Relaxed structures: amorphous Si70Al30 oxynitride with 30% N

A learned potential made each cell by melting and quenching, and DFT then relaxed it at 0 K.

A cell of the glass, with its volume free (Al12N18O43Si26), relaxed in r2SCAN+rVV10:
99
Lattice="10.6913 0 0 0 10.6913 0 0 0 10.6913" pbc="T T T"
O 5.639 1.865 0.13
Si 8.4 5.406 0.053
O 5.209 7.894 0.163
O 10.389 0.323 0.514
Si 9.792 1.774 0.53
O 7.021 5.909 0.719
Si 5.206 9.342 0.823
O 6.574 10.108 0.767
Al 1.34 10.537 0.893
O 8.269 1.525 1.115
N 1.327 5.237 1.094
O 9.239 4.601 1.214
O 0.14 2.64 1.433
Al 6.606 2.178 1.499
Si 0.074 4.241 1.637
O 2.694 0.598 1.729
N 0.91 9.074 1.825
Al 7.799 10.618 1.855
O 6.766 3.707 2.123
O 8.644 9.184 2.15
Si 6.643 5.306 2.192
O 4.733 9.165 2.396
O 4.138 2.718 2.475
O 5.017 5.407 2.515
Si 10.141 9.305 2.647
Al 1.901 5.668 2.827
O 6.768 1.02 2.968
Si 3.197 1.441 2.993
O 7.737 5.866 3.227
Si 4.447 4.093 3.338
N 0.207 4.524 3.343
O 10.13 0.134 3.419
Al 1.577 8.558 3.411
N 2.582 7.1 3.601
N 1.724 1.926 3.826
O 10.481 8.07 3.779
Al 9.037 4.901 3.898
N 4.349 0.599 4.024
N 2.849 4.432 3.994
Si 4.684 9.617 3.965
Si 1.388 3.55 4.226
Si 0.646 0.686 4.406
Si 6.017 0.958 4.47
O 8.215 3.54 4.589
N 1.584 9.972 4.688
N 5.272 3.887 4.785
O 6.209 9.924 4.805
O 4.143 8.542 4.994
O 8.124 8.182 5.071
Si 3.172 7.215 5.186
Al 9.708 7.624 5.277
O 9.521 5.815 5.39
Si 6.822 3.542 5.457
O 10.592 1.422 5.693
N 6.593 1.801 5.789
O 1.031 3.752 5.805
Al 3.786 4.359 5.799
Si 7.09 8.914 6.009
N 1.826 7.642 6.183
Si 1.39 9.259 6.201
N 3.876 6.115 6.386
O 10.339 9.012 6.382
N 7.101 4.874 6.597
Si 0.19 2.689 6.732
O 6.122 7.865 6.691
Si 8.804 5.112 6.771
Al 5.777 6.199 7.052
N 7.84 9.994 7.104
O 3.518 3.414 7.204
N 9.558 3.626 7.334
Al 6.887 0.903 7.41
N 2.025 10.066 7.523
O 9.282 6.358 7.724
Al 2.47 6.873 7.687
Si 9.39 9.633 7.665
N 1.247 2.084 7.959
O 10.146 0.268 8.2
O 5.45 0.466 8.347
Si 1.055 0.458 8.413
O 7.612 2.024 8.475
Si 2.665 2.907 8.455
Si 8.704 3.119 8.761
O 5.501 6.152 8.779
O 3.564 7.967 8.757
O 9.809 8.554 8.809
N 1.145 6.482 8.999
Si 10.177 6.974 8.958
Al 3.096 9.665 8.974
O 3.492 1.82 9.334
O 2.188 4.072 9.455
O 8.07 4.43 9.501
Si 4.862 1.06 9.717
Si 4.55 6.958 9.739
O 9.783 2.558 9.827
O 1.753 10.555 9.84
Si 1.932 5.483 10.21
O 9.424 6.563 10.326
O 4.265 10.217 10.362
O 3.428 6.077 10.47

A cell of the glass, with its volume free (Al11N19O44Si28), relaxed in r2SCAN+rVV10:
102
Lattice="10.5457 0 0 0 10.5457 0 0 0 10.5457" pbc="T T T"
Al 4.368 2.943 0.013
O 1.481 5.48 0.116
O 8.524 1.84 0.201
Al 9.565 0.491 0.274
O 2.055 9.633 0.562
N 10.312 7.314 1.046
O 8.162 5.345 1.128
Al 7.359 6.828 1.12
O 1.098 1.565 1.428
O 4.501 8.235 1.448
Si 0.766 5.965 1.51
O 4.614 2.243 1.638
O 10.085 9.982 1.642
O 7.948 8.405 1.679
Al 6.489 2.487 1.773
Al 1.362 10.455 1.956
O 10.449 4.711 2.142
Si 9.499 8.467 2.12
Si 8.832 4.624 2.387
O 8.106 3.152 2.451
O 1.771 6.492 2.628
O 6.43 6.632 2.719
Si 5.095 7.692 2.867
O 2.762 3.245 3.026
O 6.851 1.136 3.141
N 5.762 3.685 3.249
Si 4.288 2.618 3.282
N 4.279 6.301 3.432
O 5.481 9.11 3.53
O 1.922 10.001 3.49
O 4.488 1.055 3.825
Si 5.681 5.353 3.79
N 9.669 8.306 3.846
N 8.507 5.395 3.925
Si 5.794 0.104 4.028
Si 2.683 6.389 3.973
Al 7.286 2.699 4.143
O 10.152 0.476 4.385
Si 2.359 3.563 4.584
Si 8.955 6.938 4.746
O 2.76 7.846 4.655
N 9.07 2.955 4.912
Si 2.279 9.347 4.911
N 2.169 5.161 5.013
O 1.153 2.591 5.083
O 3.873 3.094 5.075
Si 10.047 9.519 5.068
Si 10.298 1.825 5.271
Si 9.269 4.628 5.303
N 5.851 5.305 5.478
N 7.547 7.465 5.515
N 6.429 10.364 5.577
N 10.142 6.015 5.725
O 3.331 10.19 5.795
N 6.536 2.578 5.887
N 0.907 9.186 5.954
Al 5.123 3.763 6.216
Si 6.847 8.841 6.209
O 8.961 9.634 6.25
Al 1.278 5.629 6.567
Al 8.201 2.584 6.715
Si 6.29 6.466 6.654
O 9.762 1.476 6.831
O 5.553 7.95 6.767
Al 6.072 1.078 6.898
O 8.844 4.226 6.967
Si 3.225 0.279 7.299
O 2.321 1.651 7.27
O 1.899 7.043 7.307
Si 1.337 8.501 7.509
Al 8.758 0.114 7.688
O 4.252 3.37 7.689
O 4.703 0.604 7.818
O 7.582 6.281 7.762
O 7.338 9.31 7.816
N 1.594 4.315 7.946
O 5.293 5.684 7.898
N 7.538 1.519 8.123
Si 2.737 3.003 8.111
Si 8.543 5.162 8.329
N 2.382 9.686 8.252
N 0.343 8.509 9.014
N 9.966 5.758 9.078
O 7.859 3.986 9.214
Si 0.767 4.69 9.392
Si 4.83 5.89 9.393
Si 7.52 8.995 9.382
O 3.943 7.314 9.519
Si 7.562 2.426 9.574
Si 1.434 9.73 9.64
O 8.712 10.109 9.561
O 0.519 0.669 9.742
N 2.799 2.418 9.778
O 8.31 7.642 9.845
Si 9.974 7.314 9.859
O 0.261 3.26 10.046
O 6.068 9.203 10.079
O 4.411 4.654 10.274
Si 1.308 2.086 10.46
O 6.18 2.511 10.474
O 6.001 6.692 10.477
Si 4.986 8.057 10.497

A cell of the glass, with its volume free (Al12N18O43Si26), relaxed in r2SCAN+rVV10:
99
Lattice="10.6931 0 0 0 10.6931 0 0 0 10.6931" pbc="T T T"
Si 2.743 4.213 0.012
O 9.35 9.569 0.003
Si 5.73 0.022 0.203
Si 3.628 8.896 0.174
O 5.735 3.469 0.338
Si 8.873 8.009 0.471
Si 3.17 1.235 0.622
O 5.608 6.285 0.63
Si 0.061 5.772 0.722
Si 8.757 0.24 0.918
N 7.103 0.075 1.207
Al 5.135 4.779 1.322
N 4.7 0.778 1.391
O 3.408 4.595 1.426
O 1.045 6.734 1.586
O 2.103 1.758 1.725
O 9.686 5.029 1.666
O 3.487 8.472 1.699
O 8.835 8.142 2.066
O 9.412 0.194 2.489
Si 6.114 0.798 2.459
O 6.783 2.307 2.749
O 5.681 4.726 3.094
Si 1.06 7.243 3.087
Si 1.654 2.289 3.173
Si 3.669 8.078 3.231
Al 9.806 4.54 3.311
Al 9.486 9.109 3.348
N 0.15 3.047 3.395
N 0.602 8.796 3.51
O 2.558 6.957 3.634
Al 10.097 1.397 3.73
O 1.118 0.822 3.792
Si 6.645 3.535 3.782
N 6.167 0 3.924
O 3.02 2.8 3.918
O 10.656 6.254 3.93
N 5.12 7.648 3.889
O 3.422 9.489 4.069
N 8.122 4.266 4.233
Al 1.731 9.955 4.343
Al 5.16 5.951 4.406
Al 5.347 9.268 4.741
Si 3.92 3.358 5.144
N 9.036 8.44 5.059
O 9.271 0.952 5.166
N 5.634 2.914 5.154
Al 5.966 1.074 5.326
O 3.968 4.947 5.266
Si 10.16 7.162 5.308
O 6.565 6.16 5.525
Si 7.967 5.212 5.655
O 9.406 5.877 5.947
O 1.955 10.548 5.972
O 4.639 0.146 6.066
O 0.792 7.572 6.161
O 6.461 8.816 6.168
O 3.289 2.378 6.394
Si 3.179 0.677 6.51
Si 8.177 8.77 6.523
O 7.169 1.432 6.586
Si 8.749 0.869 6.674
N 7.52 4.501 7.077
Al 6.379 7.168 7.074
Al 6.488 3.029 7.151
O 3.059 6.806 7.506
O 8.048 7.474 7.484
N 8.761 10.066 7.456
Si 1.524 7.355 7.597
O 9.494 1.773 7.781
O 2.961 0.713 8.134
O 1.644 3.635 8.08
O 5.015 2.996 8.242
O 0.659 6.17 8.291
O 1.698 8.832 8.301
Al 3.119 2.705 8.377
Si 8.107 4.56 8.648
N 5.496 6.865 8.624
Si 0.631 4.618 8.862
Si 3.864 6.552 8.92
O 0.546 0.28 8.977
N 7.422 2.966 9.002
N 9.702 4.054 8.992
Si 1.949 10.298 8.996
Al 9.602 10.545 9.089
Si 9.064 2.463 9.227
O 3.57 5.054 9.492
O 5.798 1.018 9.629
Si 5.889 2.655 9.683
O 7.573 5.585 9.717
Si 6.472 6.724 10.047
O 3.229 7.602 9.999
N 3.118 2.564 10.219
N 9.189 1.27 10.368
O 7.437 7.966 10.45
N 1.108 4.744 10.519
O 5.174 9.264 10.469
N 2.736 10.344 10.522
O 9.896 6.91 10.568

A cell of the glass, with its volume free (Al12N18O43Si26), relaxed in r2SCAN+rVV10:
99
Lattice="10.8129 0 0 0 10.8129 0 0 0 10.8129" pbc="T T T"
O 3.505 3.052 0.016
Si 7.138 7.829 0.004
O 1.119 2.024 0.112
Si 2.335 5.916 0.088
Al 4.201 1.358 0.228
N 7.35 6.154 0.185
O 0.267 9.635 0.473
O 6.662 10.318 0.611
N 1.364 7.126 0.79
N 7.78 2.32 1.392
O 9.076 10.77 1.388
N 2.944 0.586 1.528
O 2.97 5.602 1.64
Si 1.669 1.684 1.661
Al 3.578 3.932 1.659
O 5.24 4.191 1.728
N 7.054 8.067 1.733
O 5.22 1.475 1.76
Si 10.602 10.271 1.846
Si 7.536 6.402 1.86
Si 6.428 9.597 2.108
Al 6.222 2.926 2.22
O 9.094 6.071 2.211
O 0.363 0.894 2.281
N 2.166 3.094 2.435
Si 8.247 1.137 2.497
Al 1.817 6.742 2.534
Si 4.184 0.526 2.66
N 4.809 9.67 2.676
N 7.276 10.659 3.097
O 6.787 5.791 3.162
N 10.69 9.205 3.177
O 0.566 5.528 3.329
Si 9.747 5.68 3.632
N 2.485 8.228 3.62
O 6.699 3.133 3.841
Al 1.476 3.939 3.843
Si 4.129 8.696 3.874
O 4.288 1.142 4.134
Si 1.33 9.37 4.149
N 8.697 1.525 4.173
O 9.127 4.34 4.287
O 5.05 7.394 4.279
O 1.736 0.078 4.463
Si 6.073 6.138 4.529
O 9.581 7.022 4.569
Si 9.843 8.605 4.568
Si 7.806 0.08 4.694
Si 8.059 3.103 4.701
O 2.628 4.973 4.664
O 0.682 2.73 4.774
O 8.651 9.525 5.084
O 5.193 4.93 5.215
Si 1.148 1.353 5.425
O 4.23 9.527 5.374
O 0.424 8.868 5.529
Al 4.945 0.655 5.64
O 6.618 0.227 5.732
O 7.153 6.498 5.685
Si 3.618 5.253 5.863
O 2.545 1.699 6.216
O 7.487 3.342 6.208
O 10.81 0.694 6.314
Al 4.354 8.236 6.579
Al 5.85 3.746 6.779
N 3.661 6.652 6.779
N 4.943 1.894 7.133
Al 0.228 9.98 7.074
N 3.805 4.157 7.162
Si 7.046 6.613 7.31
O 6.109 8.065 7.318
Si 3.301 2.552 7.352
O 9.644 9.217 7.724
O 1.781 10.122 7.825
N 6.154 5.297 8.049
O 4.152 9.142 8.11
Al 4.234 5.656 8.288
N 8.365 6.741 8.353
O 6.466 10.433 8.535
O 2.219 2.64 8.576
Si 5.739 9.047 8.63
Al 5.45 1.034 8.692
Si 9.33 8.104 8.836
Si 2.924 10.034 8.947
Al 7.591 5.258 9.425
O 10.812 7.742 9.435
N 3.892 0.463 9.492
O 8.085 3.63 9.727
O 3.506 6.083 9.803
O 8.417 0.954 9.937
O 5.782 8.146 9.945
O 2.382 8.965 10.019
O 6.018 2.015 10.054
Si 2.002 3.09 10.103
N 8.401 8.836 10.138
O 1.488 4.61 10.359
Si 7.614 2.307 10.486
Si 0.985 8.367 10.573
Si 8.153 10.399 10.734

A cell of the glass, with its volume free (Al11N19O44Si28), relaxed in r2SCAN+rVV10:
102
Lattice="10.6808 0 0 0 10.6808 0 0 0 10.6808" pbc="T T T"
O 8.951 6.96 0.09
O 0.39 9.528 0.132
Si 8.313 0.969 0.18
N 4.856 9.474 0.192
O 5.036 1.458 0.339
O 6.9 5.273 0.566
O 0.568 4.453 0.82
O 7.157 0.002 0.916
Si 5.561 0.094 1.01
Si 7.802 6.42 1.139
N 9.603 0.794 1.328
O 3.028 2.424 1.31
N 1.246 7.304 1.405
N 6.833 7.968 1.39
Si 10.449 10.033 1.598
Al 0.599 5.668 2.058
O 9.457 8.979 2.279
O 4.247 4.507 2.518
O 0.997 10.448 2.522
Si 3.857 2.905 2.627
N 8.493 6.545 2.639
Si 8.113 8.203 2.64
O 5.149 10.279 2.639
Si 9.212 1.519 2.828
O 7.805 2.268 2.779
O 4.174 7.51 2.803
Al 2.457 7.556 2.776
Al 5.579 8.418 2.846
O 2.023 5.825 3.278
N 5.168 2.099 3.396
O 10.409 2.483 3.361
O 10.263 5.048 3.528
Si 6.694 2.826 3.827
O 6.921 4.419 3.814
Si 3.278 4.947 3.768
O 2.789 3.309 3.899
N 7.087 8.644 3.931
O 9.019 0.415 4.005
Si 4.604 0.553 3.986
Al 8.369 5.409 4.035
O 2.05 8.693 4.017
Si 1.734 10.251 3.973
N 2.946 0.765 4.056
Si 10.434 3.702 4.428
Al 1.957 2.063 5.115
O 3.878 5.421 5.145
N 0.753 0.288 5.214
O 9.039 3.934 5.288
N 6.981 2.2 5.431
O 8.29 6.705 5.357
Si 7.859 8.321 5.382
Si 9.768 10.655 5.357
O 0.91 3.444 5.459
N 5.149 10.567 5.507
O 9.259 9.118 5.568
O 4.421 7.715 6.166
Si 5.991 1.148 6.422
Si 7.85 3.351 6.367
Si 3.691 6.27 6.54
Si 4.21 9.319 6.515
O 2.702 9.719 6.487
O 9.456 0.794 6.699
O 7.145 4.759 6.671
Al 1.471 0.101 6.948
O 2.146 6.559 6.881
O 7.086 8.285 6.862
Al 8.034 6.199 7.048
O 2.062 1.884 7.106
O 4.999 2.201 7.159
N 6.982 0.248 7.534
O 4.372 5.254 7.645
O 9.756 6.273 7.657
N 8.252 2.674 7.875
Al 0.901 6.052 7.94
Si 8.466 0.984 7.968
Si 6.483 9.39 8.042
Al 4.841 3.62 8.121
N 4.749 9.457 8.153
O 0.606 10.234 8.264
Si 1.823 2.844 8.486
N 1.222 4.409 8.635
O 7.647 6.326 8.763
O 6.274 4.018 9.101
O 3.463 2.894 9.251
O 8.937 0.37 9.417
Si 7.933 3.426 9.418
Si 9.287 6.197 9.354
O 7.092 8.891 9.447
O 0.374 6.974 9.473
Si 3.685 9.593 9.609
Al 0.898 0.349 9.734
N 0.77 2.204 9.708
N 9.309 4.499 9.658
Al 6.238 5.668 9.675
O 2.552 8.395 9.768
N 2.795 0.348 9.944
Si 0.218 3.859 10.022
O 5.266 7.034 9.969
Si 3.492 1.762 10.545
Si 1.18 7.963 10.562
Si 6.04 8.307 10.569
N 7.741 2.444 10.667
